Relaxed crystal structures

PrCuPb (P63/mmc), relaxed in r2SCAN:
{"group": "P6_3/mmc", "cell": {"a": 4.622, "c": 8.076}, "sites": [["Pr", "2a", 0, 0, 0], ["Cu", "2c", "1/3", "2/3", 0.25], ["Pb", "2d", "1/3", "2/3", 0.75]]}
